Relaxed point defects in Cd5Sn3Ge2N10 (I-4)

Each is one defect in a periodic cell, named by the atoms that it adds and removes. Nearby atoms may have rearranged, and its site needn't be the most stable one. Unless it was free, the lattice is the bulk crystal's, which may come from another functional.

N in place of one Cd atom (Cd29Ge12N61Sn18, charge +3), loosely relaxed in r2SCAN:
120
Lattice="-11.2063 0 0 0 -11.2063 0 -5.6031 -5.6031 13.8974" pbc="T T T"
Sn -7.917 -10.104 0.051
Cd -4.487 -8.966 0.058
Cd -6.731 -2.269 0.082
Sn -3.303 -1.13 0.059
N -10.784 -7.235 1.101
N -11.624 -4 1.099
N -6.388 -9.343 1.212
N -2.572 -8.636 1.209
N -7.106 -6.371 1.168
N -4.087 -4.878 1.197
N -8.634 -2.643 1.243
N -4.822 -1.876 1.249
N -1.824 -11.589 1.278
N -9.394 -10.844 1.273
Cd -3.39 -6.807 2.182
Cd -7.823 -4.529 2.234
Cd -5.594 -11.183 2.277
Ge -2.212 -10.091 2.34
Ge -6.757 -7.844 2.279
Sn -11.211 -5.621 2.266
Ge -4.472 -3.397 2.272
Cd -1.108 -2.244 2.309
Ge -8.976 -1.135 2.297
Cd -10.116 -8.981 2.352
N -5.235 -7.469 3.324
N -5.961 -3.789 3.35
N -7.469 -11.963 3.357
N -3.73 -10.46 3.387
N -8.231 -8.186 3.376
N -2.965 -3.049 3.401
N -10.465 -1.497 3.417
N -11.971 -9.697 3.472
N -1.602 -6.117 3.472
N -9.608 -5.235 3.481
Cd -9.888 -3.315 4.428
Cd -3.355 -12.343 4.538
Cd -7.878 -10.075 4.538
Cd -5.633 -5.668 4.542
Sn -2.509 -4.685 4.516
Sn -6.666 -2.243 4.508
Sn -11.171 -11.193 4.621
Sn -4.487 -8.938 4.561
Sn -8.98 -6.774 4.684
Cd -12.276 -7.849 4.837
N -6.025 -9.635 5.72
N -5.173 -12.836 5.762
N -12.688 -12.029 5.781
N -9.676 -10.522 5.841
N -3.047 -8.218 5.841
N -8.154 -2.967 5.813
N -10.397 -7.514 5.905
N -7.448 -6.01 5.872
N -3.823 -5.236 5.936
N -11.503 -4.145 6.261
Ge -7.553 -4.427 6.732
Cd -8.911 -12.31 6.924
Sn -5.589 -11.209 6.949
Cd -13.455 -10.044 6.922
Ge -10.055 -9.013 6.911
Cd -6.734 -7.9 6.96
Ge -3.404 -6.781 6.99
N -10.687 -4.554 6.994
Cd -4.459 -3.343 6.99
Ge -12.384 -13.118 7.181
N -9.808 -4.741 7.781
N -11.572 -9.379 7.968
N -8.572 -8.683 8.022
N -4.923 -7.139 8.034
N -13.135 -6.37 7.993
N -13.809 -13.778 8.097
N -10.802 -12.95 8.066
N -3.973 -10.797 8.139
N -6.417 -4.113 8.104
N -7.18 -11.647 8.163
Sn -12.338 -7.839 9.129
Cd -13.467 -4.561 9.169
Sn -7.864 -10.112 9.333
Cd -4.463 -8.939 9.347
Cd -8.955 -6.894 9.257
Sn -5.617 -5.654 9.262
Cd -6.722 -13.462 9.363
Sn -14.552 -12.291 9.388
Cd -11.202 -11.035 9.391
Sn -10.246 -14.304 9.476
N -10.813 -7.182 10.348
N -7.15 -6.369 10.429
N -15.329 -4.857 10.424
N -11.726 -15.19 10.472
N -8.604 -13.841 10.54
N -4.85 -13.083 10.528
N -6.359 -9.343 10.509
N -13.757 -8.577 10.471
N -13.031 -11.569 10.562
N -9.34 -10.838 10.57
Cd -14.576 -6.726 11.52
Cd -7.839 -15.749 11.585
Ge -15.691 -14.616 11.561
Ge -8.964 -12.322 11.645
Cd -5.602 -11.197 11.615
Ge -13.426 -10.037 11.594
Cd -10.11 -8.946 11.626
Ge -6.752 -7.841 11.566
Sn -11.23 -5.631 11.614
Cd -12.398 -13.398 11.732
N -5.986 -15.006 12.606
N -5.247 -7.426 12.602
N -14.231 -14.253 12.677
N -10.453 -12.717 12.703
N -7.453 -11.994 12.68
N -14.931 -10.421 12.653
N -11.946 -9.69 12.701
N -8.237 -8.189 12.655
N -12.841 -6.047 12.789
N -9.613 -5.207 12.784
Sn -6.713 -13.535 13.837
Cd -14.561 -12.327 13.817
Cd -7.865 -10.08 13.816
Sn -15.692 -8.903 13.824
Sn -11.206 -11.202 13.887
Cd -5.607 -5.614 13.892

N in place of one Cd atom (Cd29Ge12N61Sn18, charge -1), loosely relaxed in r2SCAN:
120
Lattice="-11.2063 0 0 0 -11.2063 0 -5.6031 -5.6031 13.8974" pbc="T T T"
Sn -7.898 -10.084 0.047
Sn -3.298 -1.107 0.049
Cd -4.464 -8.936 0.069
Cd -6.714 -2.246 0.059
N -10.787 -7.187 1.101
N -11.639 -3.967 1.085
N -6.365 -9.34 1.217
N -2.566 -8.563 1.245
N -7.096 -6.346 1.179
N -4.091 -4.844 1.181
N -8.626 -2.591 1.217
N -4.813 -1.864 1.234
N -1.817 -11.564 1.283
N -9.379 -10.824 1.274
Cd -7.807 -4.455 2.246
Cd -5.596 -11.207 2.299
Ge -2.22 -10.058 2.325
Cd -10.094 -8.951 2.328
Ge -6.716 -7.825 2.272
Cd -3.361 -6.678 2.284
Sn -11.204 -5.565 2.284
Ge -4.446 -3.374 2.302
Ge -8.991 -1.126 2.331
Cd -1.103 -2.239 2.378
N -5.223 -7.433 3.341
N -5.961 -3.758 3.343
N -7.468 -11.969 3.377
N -3.729 -10.428 3.38
N -11.945 -9.676 3.45
N -8.205 -8.184 3.357
N -9.587 -5.096 3.442
N -2.973 -3.043 3.405
N -1.579 -5.985 3.519
N -10.445 -1.502 3.456
Cd -3.315 -12.336 4.549
Cd -7.86 -10.073 4.535
Sn -11.222 -11.212 4.63
Sn -4.503 -8.924 4.566
Cd -12.46 -7.85 4.607
Sn -8.951 -6.674 4.569
Cd -5.621 -5.6 4.615
Sn -6.713 -2.28 4.563
Sn -2.255 -4.477 4.749
Cd -10.112 -3.384 4.804
N -5.174 -12.79 5.727
N -6.035 -9.603 5.741
N -9.699 -10.446 5.813
N -7.486 -5.964 5.846
N -12.016 -3.601 5.834
N -8.16 -2.973 5.85
N -12.732 -11.867 5.851
N -3.049 -8.231 5.865
N -3.794 -5.257 5.878
N -10.415 -7.415 6.276
Ge -12.354 -13.38 6.923
Cd -8.958 -12.349 6.927
Sn -5.603 -11.204 6.95
Cd -6.793 -7.832 6.931
Cd -4.45 -3.355 6.949
Cd -13.475 -10.067 6.957
Ge -3.459 -6.754 6.972
N -10.869 -6.537 6.96
Ge -7.792 -4.456 6.953
Ge -10.058 -9.204 7.124
N -13.83 -13.74 8.03
N -10.838 -13.013 7.988
N -4.973 -7.14 8.026
N -6.275 -4.088 8.014
N -11.609 -9.434 8.08
N -8.58 -8.672 8.094
N -13.283 -6.42 8.109
N -9.173 -4.802 8.097
N -7.206 -11.634 8.152
N -4.024 -10.771 8.176
Sn -10.093 -14.559 9.146
Cd -13.411 -4.48 9.08
Sn -12.317 -7.823 9.176
Cd -8.987 -6.7 9.17
Sn -5.603 -5.599 9.245
Cd -6.737 -13.512 9.319
Sn -14.538 -12.316 9.332
Cd -11.218 -11.266 9.349
Cd -4.466 -8.898 9.344
Sn -7.846 -10.118 9.371
N -11.623 -15.197 10.359
N -10.793 -7.203 10.396
N -7.11 -6.353 10.442
N -15.29 -4.838 10.425
N -8.65 -13.826 10.478
N -4.848 -13.074 10.51
N -6.348 -9.337 10.542
N -13.762 -8.578 10.493
N -13.066 -11.582 10.572
N -9.362 -10.838 10.56
Cd -7.846 -15.695 11.51
Cd -14.557 -6.692 11.503
Ge -15.673 -14.597 11.551
Cd -12.316 -13.462 11.602
Ge -8.981 -12.361 11.59
Cd -5.584 -11.214 11.606
Ge -13.43 -10.048 11.595
Cd -10.099 -8.958 11.599
Ge -6.734 -7.803 11.565
Sn -11.202 -5.585 11.574
N -5.975 -14.981 12.612
N -5.223 -7.406 12.609
N -14.196 -14.23 12.659
N -10.458 -12.714 12.698
N -7.474 -11.985 12.656
N -14.933 -10.414 12.67
N -11.952 -9.692 12.703
N -8.222 -8.164 12.654
N -12.808 -6.009 12.774
N -9.593 -5.172 12.781
Sn -6.716 -13.499 13.832
Cd -14.535 -12.323 13.812
Cd -7.871 -10.074 13.795
Sn -15.688 -8.885 13.831
Cd -5.598 -16.801 13.888
Sn -11.197 -11.2 13.881

N in place of one Cd atom (Cd29Ge12N61Sn18, charge +2, atomic moments summing to 0.7 μB), loosely relaxed in r2SCAN:
120
Lattice="-11.2063 0 0 0 -11.2063 0 -5.6031 -5.6031 13.8974" pbc="T T T"
Sn -5.574 -5.611 0.006
Sn -7.903 -10.09 0.052
Cd -4.476 -8.948 0.084
Cd -6.692 -2.261 0.102
Sn -3.303 -1.132 0.068
N -10.792 -7.239 1.094
N -11.636 -4.001 1.098
N -6.38 -9.347 1.238
N -7.091 -6.375 1.173
N -4.058 -4.884 1.218
N -8.622 -2.63 1.236
N -1.824 -11.58 1.283
N -9.384 -10.836 1.266
N -2.578 -8.595 1.258
N -4.776 -1.907 1.295
Cd -7.764 -4.503 2.222
Cd -5.579 -11.205 2.29
Ge -2.226 -10.087 2.345
Cd -10.12 -8.988 2.343
Ge -6.737 -7.837 2.295
Cd -3.354 -6.738 2.311
Sn -11.215 -5.626 2.263
Ge -4.399 -3.425 2.346
Cd -1.125 -2.252 2.326
Ge -8.965 -1.126 2.296
N -7.455 -11.977 3.359
N -3.731 -10.461 3.41
N -8.232 -8.198 3.381
N -5.242 -7.447 3.371
N -9.572 -5.218 3.41
N -5.928 -3.791 3.377
N -10.459 -1.493 3.403
N -11.967 -9.722 3.471
N -1.55 -6.06 3.548
N -2.902 -3.086 3.494
Cd -9.867 -3.317 4.409
Cd -7.865 -10.096 4.529
Sn -6.65 -2.255 4.537
Cd -3.332 -12.354 4.573
Sn -11.208 -11.234 4.635
Sn -4.501 -8.942 4.581
Sn -8.925 -6.715 4.622
Cd -5.574 -5.621 4.635
Cd -12.372 -7.899 4.759
Sn -2.209 -4.581 4.765
N -6.044 -9.626 5.738
N -10.379 -7.712 5.733
N -5.161 -12.822 5.781
N -12.678 -12.069 5.825
N -9.692 -10.491 5.817
N -8.153 -2.929 5.785
N -3.057 -8.257 5.88
N -7.485 -5.987 5.879
N -3.747 -5.231 5.95
N -11.768 -3.881 6.311
N -10.619 -4.543 6.468
Ge -7.844 -4.44 6.812
Cd -8.947 -12.332 6.93
Cd -13.446 -10.128 6.925
Sn -5.596 -11.202 6.961
Ge -10.058 -9.085 6.988
Cd -6.739 -7.868 6.951
Ge -3.399 -6.779 6.995
Cd -4.528 -3.381 7.002
Ge -12.32 -13.33 7.131
N -9.802 -4.447 7.51
N -11.592 -9.378 7.991
N -8.577 -8.668 8.038
N -4.926 -7.123 8.042
N -13.125 -6.4 8.008
N -13.842 -13.783 8.08
N -10.823 -12.863 8.096
N -6.533 -4.136 8.084
N -7.205 -11.637 8.151
N -3.993 -10.783 8.163
Cd -13.465 -4.548 9.134
Sn -12.347 -7.852 9.169
Sn -5.649 -5.623 9.245
Sn -10.213 -14.41 9.276
Cd -6.738 -13.472 9.345
Sn -7.869 -10.121 9.349
Cd -8.95 -6.903 9.319
Sn -14.543 -12.312 9.362
Cd -11.235 -11.086 9.399
Cd -4.468 -8.925 9.352
N -11.687 -15.202 10.407
N -10.814 -7.187 10.371
N -15.343 -4.852 10.412
N -8.648 -13.861 10.479
N -4.859 -13.084 10.513
N -6.365 -9.341 10.517
N -13.768 -8.575 10.505
N -7.147 -6.364 10.45
N -13.064 -11.57 10.582
N -9.353 -10.834 10.576
Cd -14.58 -6.7 11.528
Cd -7.86 -15.716 11.568
Ge -15.696 -14.609 11.555
Ge -8.989 -12.362 11.601
Cd -5.6 -11.211 11.61
Ge -13.436 -10.048 11.618
Cd -10.12 -8.962 11.64
Ge -6.746 -7.839 11.58
Sn -11.224 -5.599 11.603
Cd -12.356 -13.431 11.659
N -5.991 -15.005 12.61
N -7.473 -12.018 12.648
N -5.241 -7.426 12.615
N -14.216 -14.252 12.658
N -10.459 -12.729 12.701
N -14.943 -10.426 12.673
N -11.951 -9.701 12.728
N -8.237 -8.188 12.661
N -12.824 -6.04 12.796
N -9.614 -5.2 12.801
Sn -6.732 -13.533 13.839
Cd -14.546 -12.338 13.818
Cd -7.866 -10.105 13.796
Sn -15.692 -8.904 13.84
Cd -5.608 -5.609 13.895

N in place of one Sn atom (Cd30Ge12N61Sn17, charge +1), loosely relaxed in r2SCAN:
120
Lattice="-11.2063 0 0 0 -11.2063 0 -5.6031 -5.6031 13.8974" pbc="T T T"
Cd -11.207 -11.209 0.022
Sn -7.889 -10.061 0.067
Cd -4.454 -8.946 0.064
Sn -1.099 -7.732 0.094
Cd -9.001 -6.698 0.063
Cd -2.204 -4.506 0.063
Sn -10.107 -3.477 0.098
Cd -6.752 -2.26 0.064
Sn -3.321 -1.147 0.067
N -6.352 -9.329 1.24
N -7.099 -6.343 1.211
N -4.107 -4.865 1.211
N -4.854 -1.881 1.242
N -1.828 -11.616 1.282
N -9.381 -10.799 1.282
N -2.564 -8.584 1.265
N -8.642 -2.623 1.265
N -10.872 -6.808 1.45
N -11.541 -4.4 1.449
Cd -5.604 -11.207 2.314
Ge -2.216 -10.1 2.327
Ge -6.711 -7.82 2.298
Cd -3.312 -6.694 2.271
N -11.207 -5.609 2.314
Cd -7.895 -4.514 2.273
Ge -4.495 -3.391 2.3
Ge -8.992 -1.109 2.329
Cd -10.116 -8.917 2.354
Cd -1.092 -2.293 2.354
N -12.408 -5.939 3.175
N -10.001 -5.271 3.178
N -5.194 -7.43 3.343
N -6.013 -3.776 3.344
N -7.483 -11.954 3.387
N -3.725 -10.457 3.385
N -11.946 -9.712 3.415
N -8.226 -8.167 3.36
N -2.98 -3.042 3.363
N -10.469 -1.495 3.415
Sn -9.075 -6.702 4.532
Sn -2.127 -4.508 4.533
Cd -3.341 -12.356 4.562
Sn -11.207 -11.206 4.633
Cd -7.864 -10.056 4.563
Sn -4.457 -8.922 4.56
Cd -12.3 -7.81 4.564
Cd -5.602 -5.604 4.605
Cd -10.111 -3.399 4.562
Sn -6.749 -2.283 4.56
N -5.202 -12.829 5.734
N -6.003 -9.581 5.733
N -7.559 -5.924 5.734
N -3.644 -5.285 5.735
N -12.707 -11.978 5.819
N -9.705 -10.434 5.819
N -2.949 -8.213 5.793
N -10.477 -7.456 5.841
N -11.933 -3.751 5.842
N -8.257 -2.995 5.791
Ge -12.333 -13.457 6.924
Cd -8.993 -12.325 6.897
Sn -5.602 -11.205 6.927
Cd -13.416 -10.089 6.901
Ge -10.078 -8.957 6.924
Cd -6.758 -7.775 6.876
Ge -3.335 -6.739 6.904
Ge -7.871 -4.471 6.901
Cd -4.447 -3.432 6.874
Cd -11.207 -5.606 6.986
N -13.834 -13.819 8.005
N -10.841 -13.054 7.999
N -11.569 -9.358 7.999
N -8.578 -8.592 8.006
N -4.859 -7.069 7.982
N -13.085 -6.372 8.041
N -9.327 -4.836 8.038
N -6.346 -4.137 7.981
N -7.217 -11.628 8.121
N -3.988 -10.783 8.122
Sn -10.075 -14.52 9.237
Sn -12.339 -7.896 9.239
Cd -8.915 -6.72 9.243
Cd -13.5 -4.487 9.241
Cd -6.72 -13.499 9.281
Sn -14.518 -12.337 9.287
Cd -11.206 -11.206 9.262
Sn -7.892 -10.075 9.286
Cd -4.488 -8.914 9.282
Sn -5.604 -5.603 9.263
N -11.629 -15.195 10.401
N -10.786 -7.218 10.403
N -8.592 -13.834 10.52
N -4.835 -13.085 10.484
N -13.053 -11.569 10.526
N -9.358 -10.842 10.525
N -6.37 -9.329 10.486
N -13.822 -8.579 10.521
N -7.069 -6.348 10.543
N -15.344 -4.859 10.543
Cd -5.604 -11.208 11.54
Cd -7.774 -15.655 11.649
Ge -15.678 -14.542 11.622
Cd -12.325 -13.419 11.625
Ge -8.959 -12.333 11.601
Ge -13.456 -10.08 11.603
Cd -10.089 -8.994 11.624
Ge -6.734 -7.872 11.623
Cd -14.64 -6.759 11.649
Sn -11.209 -5.603 11.596
N -14.203 -14.156 12.732
N -10.437 -12.707 12.705
N -7.458 -11.934 12.683
N -14.957 -10.478 12.682
N -11.977 -9.705 12.707
N -8.212 -8.255 12.729
N -5.924 -14.851 12.792
N -5.281 -7.563 12.793
N -12.832 -6.002 12.789
N -9.583 -5.203 12.789
Sn -11.207 -11.207 13.892

N in place of one Sn atom (Cd30Ge12N61Sn17, charge +3), loosely relaxed in r2SCAN:
120
Lattice="-11.2063 0 0 0 -11.2063 0 -5.6031 -5.6031 13.8974" pbc="T T T"
Sn -7.889 -10.062 0.047
Sn -1.083 -7.956 0.012
Sn -5.602 -5.629 0.027
Cd -6.665 -2.258 0.017
Sn -3.288 -1.112 0.067
Cd -4.412 -8.951 0.169
N -11.607 -4.036 1.11
N -10.752 -7.315 1.223
N -7.129 -6.369 1.21
N -4.089 -4.859 1.209
N -8.584 -2.644 1.163
N -4.814 -1.86 1.246
N -1.795 -11.604 1.334
N -9.374 -10.828 1.267
N -6.373 -9.339 1.262
N -2.45 -8.649 1.435
Cd -5.61 -11.213 2.311
Ge -6.758 -7.837 2.323
Cd -3.366 -6.715 2.321
Sn -11.181 -5.64 2.329
Cd -7.821 -4.498 2.27
Ge -4.458 -3.376 2.302
Ge -8.929 -1.141 2.262
Cd -1.097 -2.273 2.376
Ge -2.234 -10.204 2.467
Cd -10.118 -9.095 2.496
N -10.368 -1.78 3.202
N -7.482 -11.983 3.404
N -8.239 -8.204 3.44
N -5.251 -7.428 3.364
N -5.961 -3.772 3.351
N -2.972 -2.998 3.407
N -3.766 -10.458 3.469
N -1.593 -6.003 3.532
N -9.566 -5.198 3.516
N -11.824 -10.058 3.904
Cd -7.97 -10.13 4.534
Cd -3.281 -12.321 4.59
Sn -4.555 -8.911 4.595
Cd -5.605 -5.595 4.64
Sn -6.689 -2.295 4.575
Cd -12.37 -7.811 4.743
Sn -8.907 -6.73 4.71
Sn -2.283 -4.455 4.693
Cd -10.016 -3.34 4.66
N -11.501 -10.795 5.011
N -12.408 -11.649 5.577
N -10.267 -10.542 5.611
N -5.146 -12.797 5.734
N -6.118 -9.614 5.73
N -3.061 -8.21 5.841
N -11.944 -3.62 5.809
N -10.482 -7.453 5.855
N -7.435 -5.968 5.921
N -3.761 -5.21 5.906
N -8.161 -2.966 5.854
Cd -9.048 -12.277 6.781
Ge -12.198 -13.332 6.894
Sn -5.65 -11.211 6.931
Ge -10.246 -8.973 6.908
Cd -13.546 -10.003 6.996
Cd -6.744 -7.848 6.986
Ge -3.394 -6.72 6.961
Cd -11.217 -5.539 6.963
Ge -7.82 -4.451 6.959
Cd -4.485 -3.35 6.978
N -13.763 -13.631 7.879
N -8.683 -8.739 7.912
N -10.773 -12.969 8.005
N -11.675 -9.371 8.019
N -13.078 -6.346 8.009
N -9.342 -4.813 8.01
N -7.304 -11.647 8.064
N -4.052 -10.774 8.141
N -4.867 -7.111 8.055
N -6.346 -4.084 8.059
Cd -8.955 -6.762 9.136
Cd -13.468 -4.395 9.133
Sn -10.06 -14.497 9.218
Cd -6.74 -13.454 9.306
Sn -14.511 -12.299 9.296
Cd -11.203 -11.177 9.318
Sn -7.949 -10.127 9.288
Sn -12.359 -7.847 9.251
Sn -5.607 -5.597 9.252
Cd -4.513 -8.927 9.361
N -11.626 -15.185 10.352
N -10.776 -7.201 10.385
N -7.13 -6.377 10.417
N -15.283 -4.83 10.415
N -8.607 -13.829 10.514
N -4.824 -13.079 10.46
N -13.042 -11.568 10.538
N -6.427 -9.363 10.473
N -13.811 -8.574 10.522
N -9.374 -10.855 10.59
Cd -7.82 -15.713 11.54
Ge -15.666 -14.579 11.547
Ge -6.759 -7.841 11.545
Cd -12.297 -13.432 11.621
Ge -8.967 -12.371 11.642
Cd -5.632 -11.236 11.567
Ge -13.447 -10.075 11.6
Cd -10.095 -8.967 11.631
Cd -14.582 -6.675 11.553
Sn -11.184 -5.571 11.582
N -5.953 -14.993 12.621
N -14.181 -14.219 12.645
N -5.249 -7.443 12.599
N -7.454 -12.033 12.724
N -14.962 -10.468 12.651
N -11.963 -9.729 12.713
N -8.221 -8.185 12.677
N -9.578 -16.367 12.809
N -10.435 -12.753 12.758
N -12.801 -6.008 12.783
Cd -14.567 -12.356 13.844
Cd -7.869 -10.101 13.827
Sn -15.697 -8.927 13.805
Cd -16.803 -5.623 13.89

N in place of one Sn atom (Cd30Ge12N61Sn17, charge -1), loosely relaxed in r2SCAN:
120
Lattice="-11.2063 0 0 0 -11.2063 0 -5.6031 -5.6031 13.8974" pbc="T T T"
Sn -5.626 -5.597 0.024
Sn -7.897 -10.079 0.066
Cd -4.509 -8.958 0.099
Cd -6.735 -2.259 0.102
Sn -3.332 -1.13 0.064
N -10.786 -7.199 1.129
N -11.628 -3.999 1.115
N -9.44 -10.821 1.206
N -2.598 -8.591 1.249
N -7.128 -6.304 1.246
N -4.1 -4.862 1.203
N -8.654 -2.594 1.225
N -4.825 -1.896 1.25
N -1.847 -11.58 1.274
N -6.39 -9.328 1.257
Ge -2.249 -10.086 2.334
Cd -10.096 -8.981 2.341
Ge -6.757 -7.815 2.31
Cd -3.389 -6.716 2.303
Sn -11.179 -5.587 2.329
Ge -4.504 -3.397 2.348
Cd -1.109 -2.235 2.342
Ge -8.96 -1.08 2.324
Cd -5.695 -11.311 2.402
Cd -7.766 -4.338 2.414
N -7.524 -11.944 3.378
N -3.764 -10.471 3.401
N -11.982 -9.696 3.432
N -8.239 -8.165 3.413
N -5.249 -7.46 3.385
N -2.972 -3.032 3.408
N -10.47 -1.482 3.428
N -1.594 -6.026 3.506
N -5.939 -3.772 3.453
N -9.582 -5.148 3.554
Cd -3.444 -12.384 4.51
Cd -7.896 -10.137 4.504
Sn -11.252 -11.205 4.622
Sn -4.507 -8.95 4.588
Cd -5.572 -5.577 4.611
Cd -9.959 -3.259 4.644
Cd -12.334 -7.867 4.699
Sn -8.898 -6.708 4.696
Sn -2.252 -4.487 4.678
N -6.672 -2.421 5.135
N -5.609 -13.049 5.628
N -7.739 -2.868 5.733
N -12.787 -11.978 5.791
N -9.751 -10.436 5.812
N -6.039 -9.679 5.753
N -11.906 -3.714 5.83
N -3.033 -8.248 5.864
N -10.431 -7.452 5.877
N -7.396 -5.969 5.92
N -3.726 -5.251 5.903
Ge -12.337 -13.432 6.894
Cd -8.982 -12.266 6.863
Cd -13.464 -10.117 6.913
Ge -10.089 -8.973 6.929
Cd -11.195 -5.584 6.926
Sn -5.708 -11.291 6.957
Cd -6.7 -7.881 6.979
Ge -3.365 -6.759 6.956
Ge -7.69 -4.489 6.997
Cd -4.448 -3.426 6.988
N -10.821 -13.021 7.937
N -9.288 -4.73 7.932
N -13.817 -13.801 8.001
N -11.593 -9.375 7.983
N -8.597 -8.622 8.023
N -13.061 -6.379 8.013
N -4.048 -10.869 8.09
N -4.841 -7.127 8.065
N -6.272 -4.097 8.119
N -7.29 -11.663 8.181
Sn -10.07 -14.482 9.193
Sn -12.329 -7.895 9.21
Cd -8.949 -6.688 9.152
Cd -13.457 -4.493 9.201
Sn -14.519 -12.351 9.309
Cd -11.213 -11.203 9.255
Sn -7.935 -10.081 9.333
Cd -4.491 -8.991 9.307
Sn -5.561 -5.641 9.307
Cd -6.724 -13.478 9.391
N -11.604 -15.195 10.35
N -10.779 -7.191 10.358
N -7.12 -6.36 10.445
N -8.634 -13.826 10.515
N -4.82 -13.083 10.51
N -13.043 -11.572 10.514
N -6.39 -9.349 10.491
N -13.804 -8.596 10.478
N -15.276 -4.86 10.49
N -9.404 -10.839 10.555
Cd -7.841 -15.705 11.566
Ge -15.66 -14.584 11.59
Cd -12.312 -13.437 11.613
Ge -9 -12.342 11.616
Cd -5.613 -11.213 11.594
Ge -13.44 -10.074 11.589
Cd -10.119 -8.96 11.623
Ge -6.76 -7.839 11.562
Cd -14.563 -6.733 11.583
Sn -11.2 -5.59 11.578
N -5.979 -14.96 12.619
N -14.954 -10.435 12.644
N -5.253 -7.45 12.605
N -14.174 -14.212 12.667
N -10.47 -12.711 12.721
N -7.48 -11.984 12.666
N -11.974 -9.7 12.701
N -8.24 -8.187 12.658
N -12.802 -6.012 12.782
N -9.598 -5.184 12.785
Cd -7.885 -10.082 13.844
Sn -15.69 -8.913 13.845
Sn -6.73 -13.498 13.868
Cd -14.529 -12.312 13.855
Cd -5.637 -5.613 13.87

N in place of one Sn atom (Cd30Ge12N61Sn17, charge +2, atomic moments summing to 0.7 μB), loosely relaxed in r2SCAN:
120
Lattice="-11.2063 0 0 0 -11.2063 0 -5.6031 -5.6031 13.8974" pbc="T T T"
Sn -7.89 -10.066 0.048
Sn -1.08 -7.954 0.009
Sn -5.604 -5.621 0.021
Cd -6.674 -2.258 0.018
Sn -3.294 -1.114 0.065
Cd -4.417 -8.95 0.166
N -11.604 -4.031 1.106
N -10.759 -7.316 1.225
N -7.123 -6.372 1.203
N -4.09 -4.857 1.208
N -8.576 -2.642 1.16
N -1.799 -11.594 1.323
N -9.372 -10.833 1.277
N -6.373 -9.346 1.263
N -4.812 -1.86 1.252
N -2.455 -8.644 1.428
Cd -5.615 -11.22 2.312
Ge -6.76 -7.836 2.316
Cd -3.367 -6.709 2.316
Sn -11.182 -5.626 2.321
Cd -7.829 -4.496 2.269
Ge -4.459 -3.379 2.307
Ge -8.924 -1.164 2.256
Cd -1.115 -2.265 2.359
Ge -2.24 -10.198 2.458
Cd -10.115 -9.088 2.488
N -10.383 -1.742 3.24
N -7.482 -11.986 3.407
N -8.236 -8.205 3.44
N -5.251 -7.431 3.36
N -5.964 -3.774 3.353
N -2.98 -3.003 3.418
N -3.766 -10.456 3.466
N -1.595 -6.003 3.529
N -9.581 -5.194 3.519
N -11.825 -10.054 3.905
Cd -7.963 -10.131 4.527
Cd -3.281 -12.323 4.586
Sn -4.554 -8.91 4.592
Cd -5.607 -5.596 4.637
Sn -6.689 -2.297 4.575
Cd -12.367 -7.806 4.735
Sn -8.913 -6.719 4.696
Sn -2.285 -4.458 4.691
Cd -10.021 -3.348 4.693
N -11.505 -10.791 5.015
N -12.41 -11.647 5.578
N -10.272 -10.539 5.614
N -5.144 -12.796 5.733
N -6.113 -9.613 5.731
N -3.058 -8.213 5.84
N -11.958 -3.624 5.823
N -10.48 -7.453 5.854
N -7.439 -5.97 5.919
N -3.763 -5.216 5.907
N -8.151 -2.962 5.864
Cd -9.044 -12.278 6.779
Ge -12.205 -13.339 6.904
Sn -5.646 -11.212 6.929
Ge -10.244 -8.972 6.907
Cd -13.546 -10.003 6.999
Cd -6.746 -7.847 6.981
Ge -3.395 -6.723 6.96
Cd -11.217 -5.54 6.96
Ge -7.816 -4.452 6.958
Cd -4.485 -3.352 6.972
N -13.77 -13.63 7.889
N -8.682 -8.743 7.912
N -10.773 -12.967 8.003
N -11.673 -9.369 8.018
N -13.079 -6.349 8.009
N -9.339 -4.814 8.007
N -7.297 -11.646 8.062
N -4.052 -10.773 8.144
N -4.866 -7.117 8.055
N -6.342 -4.09 8.061
Cd -8.951 -6.763 9.133
Cd -13.468 -4.397 9.136
Sn -10.058 -14.497 9.214
Cd -6.738 -13.456 9.304
Sn -14.512 -12.297 9.303
Cd -11.202 -11.176 9.322
Sn -7.945 -10.129 9.288
Sn -12.359 -7.847 9.254
Sn -5.604 -5.602 9.253
Cd -4.512 -8.928 9.368
N -11.624 -15.179 10.348
N -10.774 -7.196 10.378
N -7.128 -6.38 10.416
N -15.283 -4.834 10.417
N -8.605 -13.834 10.511
N -4.825 -13.081 10.464
N -13.04 -11.571 10.536
N -6.427 -9.363 10.475
N -13.808 -8.579 10.521
N -9.367 -10.861 10.583
Cd -7.819 -15.716 11.54
Ge -15.665 -14.583 11.55
Ge -6.758 -7.842 11.549
Cd -12.298 -13.43 11.629
Ge -8.966 -12.374 11.639
Cd -5.628 -11.232 11.579
Ge -13.438 -10.078 11.606
Cd -10.094 -8.97 11.626
Cd -14.579 -6.682 11.559
Sn -11.185 -5.568 11.578
N -5.953 -14.997 12.621
N -14.183 -14.22 12.648
N -14.958 -10.465 12.645
N -5.246 -7.447 12.599
N -7.454 -12.036 12.718
N -11.952 -9.729 12.702
N -8.222 -8.182 12.675
N -9.579 -16.366 12.807
N -10.431 -12.752 12.757
N -12.798 -5.999 12.772
Cd -7.862 -10.099 13.83
Sn -15.687 -8.93 13.817
Cd -14.571 -12.349 13.851
Cd -16.796 -5.626 13.89
